Relaxed structures from a DFT study of the aqueous equilibrium [Ni(H2O)6]²⁺ + C2H3N ⇌ [Ni(C2H3N)(H2O)5]²⁺ + H2O; ligand, in any protonation state: acetonitrile

They can include metastable forms and fragments. Learned potentials proposed many of the starting structures.

A dissolved species (2 C, 13 H, 1 N, 1 Ni and 5 O atoms, charge +2, triplet), relaxed in B3LYP-D4 in a continuum of water:
22
pbc="F F F"
Ni -0.542 0.48 0.234
C 2.974 -2.342 -0.849
C 1.878 -1.456 -0.517
N 1.003 -0.751 -0.251
H 3.531 -1.93 -1.704
H 3.645 -2.433 0.019
H 2.575 -3.333 -1.112
O -2.127 1.729 0.771
O -0.721 -0.428 2.108
O -1.932 -0.867 -0.57
O 0.719 1.906 1.107
O -0.354 1.492 -1.587
H -1.876 2.663 0.86
H -2.877 1.72 0.154
H -1.553 -0.206 2.559
H -0.686 -1.398 2.096
H -2.264 -0.604 -1.445
H -2.725 -0.979 -0.02
H 1.229 1.557 1.856
H 1.379 2.268 0.493
H -0.119 0.938 -2.35
H -1.157 1.971 -1.853

A dissolved species (2 C, 13 H, 1 N, 1 Ni and 5 O atoms, charge +2, triplet), relaxed in B3LYP-D4 in a continuum of water:
22
pbc="F F F"
Ni 0.091 -0.513 0.457
C -0.275 2.82 -2.749
C -0.146 1.779 -1.749
N -0.047 0.95 -0.952
H -0.886 3.64 -2.345
H 0.724 3.199 -3.012
H -0.76 2.405 -3.646
O 1.564 -1.495 -0.651
O 0.27 -2.022 1.89
O -1.386 0.42 1.607
O -1.356 -1.663 -0.533
O 1.56 0.569 1.49
H 2.242 -0.911 -1.032
H 2.055 -2.152 -0.13
H -0.495 -2.619 1.936
H 0.404 -1.703 2.798
H -1.774 -0.16 2.283
H -2.141 0.769 1.105
H -0.997 -2.484 -0.908
H -2.096 -1.941 0.031
H 2.253 0.017 1.889
H 1.197 1.093 2.222

A dissolved species (2 C, 13 H, 1 N, 1 Ni and 5 O atoms, charge +2, triplet), relaxed in B3LYP-D4 in a continuum of water:
22
pbc="F F F"
Ni 0.426 0.347 -0.446
C -2.203 -1.922 2.629
C -1.389 -1.208 1.667
N -0.738 -0.639 0.902
H -1.585 -2.675 3.141
H -2.604 -1.211 3.367
H -3.033 -2.419 2.106
O -0.474 -0.695 -2.025
O 1.524 1.37 -1.902
O -0.933 1.936 -0.525
O 1.897 -1.141 -0.332
O 1.445 1.352 1.083
H -0.509 -0.187 -2.853
H -1.389 -0.976 -1.859
H 2.184 0.817 -2.353
H 2.024 2.125 -1.549
H -0.943 2.384 -1.387
H -1.857 1.694 -0.351
H 1.795 -1.819 -1.021
H 2.802 -0.805 -0.439
H 2.408 1.398 0.963
H 1.155 2.274 1.184

A dissolved species (2 C, 13 H, 1 N, 1 Ni and 5 O atoms, charge +2, triplet), relaxed in B3LYP-D4 in a continuum of water:
22
pbc="F F F"
Ni 0.442 0.309 -0.481
C -2.189 -1.863 2.656
C -1.369 -1.177 1.679
N -0.714 -0.633 0.9
H -1.838 -2.9 2.763
H -2.111 -1.345 3.625
H -3.236 -1.86 2.319
O -0.466 -0.748 -2.043
O 1.563 1.3 -1.939
O -0.922 1.897 -0.596
O 1.884 -1.214 -0.403
O 1.515 1.286 1.031
H -0.473 -0.257 -2.881
H -1.391 -1 -1.886
H 2.402 0.854 -2.144
H 1.807 2.212 -1.712
H -0.898 2.362 -1.449
H -1.85 1.636 -0.476
H 2.038 -1.649 -1.258
H 2.758 -0.914 -0.105
H 2.091 1.993 0.695
H 0.958 1.711 1.705

A dissolved species (2 C, 13 H, 1 N, 1 Ni and 5 O atoms, charge +2, triplet), relaxed in B3LYP-D4 in a continuum of water:
22
pbc="F F F"
Ni 0.445 0.4 -0.446
C -2.155 -1.958 2.58
C -1.346 -1.219 1.633
N -0.701 -0.63 0.878
H -1.503 -2.4 3.348
H -2.876 -1.276 3.054
H -2.697 -2.757 2.051
O -0.432 -0.566 -2.089
O 1.563 1.455 -1.858
O -0.93 1.976 -0.489
O 1.957 -1.047 -0.354
O 1.429 1.408 1.108
H -0.742 0.047 -2.777
H -1.2 -1.123 -1.881
H 1.988 0.895 -2.53
H 2.28 1.987 -1.476
H -0.859 2.518 -1.292
H -1.863 1.711 -0.439
H 1.676 -1.912 -0.011
H 2.363 -1.235 -1.217
H 2.398 1.375 1.051
H 1.204 2.351 1.156

A dissolved species with 12 outer waters (2 C, 37 H, 1 N, 1 Ni and 17 O atoms, charge +2, triplet), relaxed in B3LYP-D4 in a continuum of water:
58
pbc="F F F"
Ni 0.117 -0.918 0.743
C -3.015 -3.406 3.121
C -1.997 -2.654 2.415
N -1.196 -2.052 1.842
H -2.747 -4.473 3.123
H -3.088 -3.042 4.157
H -3.982 -3.27 2.614
O -0.484 -1.892 -1
O 1.419 0.299 -0.281
O -1.375 0.555 0.55
O 1.621 -2.382 0.956
O 0.864 -0.044 2.525
H -0.409 -1.345 -1.819
H -1.428 -2.196 -0.971
H 1.693 0.242 -1.223
H 1.442 1.249 -0.014
H -1.301 1.023 -0.328
H -2.298 0.196 0.56
H 1.585 -2.991 0.203
H 2.533 -1.991 0.939
H 1.778 0.303 2.401
H 0.341 0.761 2.734
O -3.093 -2.65 -0.934
H -3.495 -1.87 -0.483
H -3.225 -3.391 -0.323
O 2.434 0.063 -2.833
H 2.885 0.862 -3.145
H 3.15 -0.566 -2.543
O 4.236 -1.656 -1.815
H 5.153 -1.542 -2.106
H 4.244 -1.456 -0.848
O -4.049 1.509 -1.794
H -4.477 2.357 -1.599
H -3.085 1.713 -1.858
O 1.522 2.87 0.658
H 1.196 3.361 -0.129
H 0.771 2.852 1.292
O -3.932 -0.308 0.213
H -4.114 0.372 -0.489
H -4.631 -0.213 0.877
O -1.307 1.761 -1.84
H -0.9 1.09 -2.439
H -0.717 2.548 -1.85
O -0.567 2.328 2.408
H -1.203 2.84 2.928
H -1.088 1.792 1.76
O 3.317 1.199 2.017
H 3.816 1.622 2.732
H 2.896 1.924 1.508
O 4.058 -1.197 0.903
H 3.886 -0.297 1.273
H 4.754 -1.583 1.456
O 0.413 3.964 -1.662
H -0.038 4.819 -1.569
H 1.02 4.085 -2.41
O -0.203 -0.321 -3.233
H -0.483 -0.633 -4.106
H 0.78 -0.223 -3.267
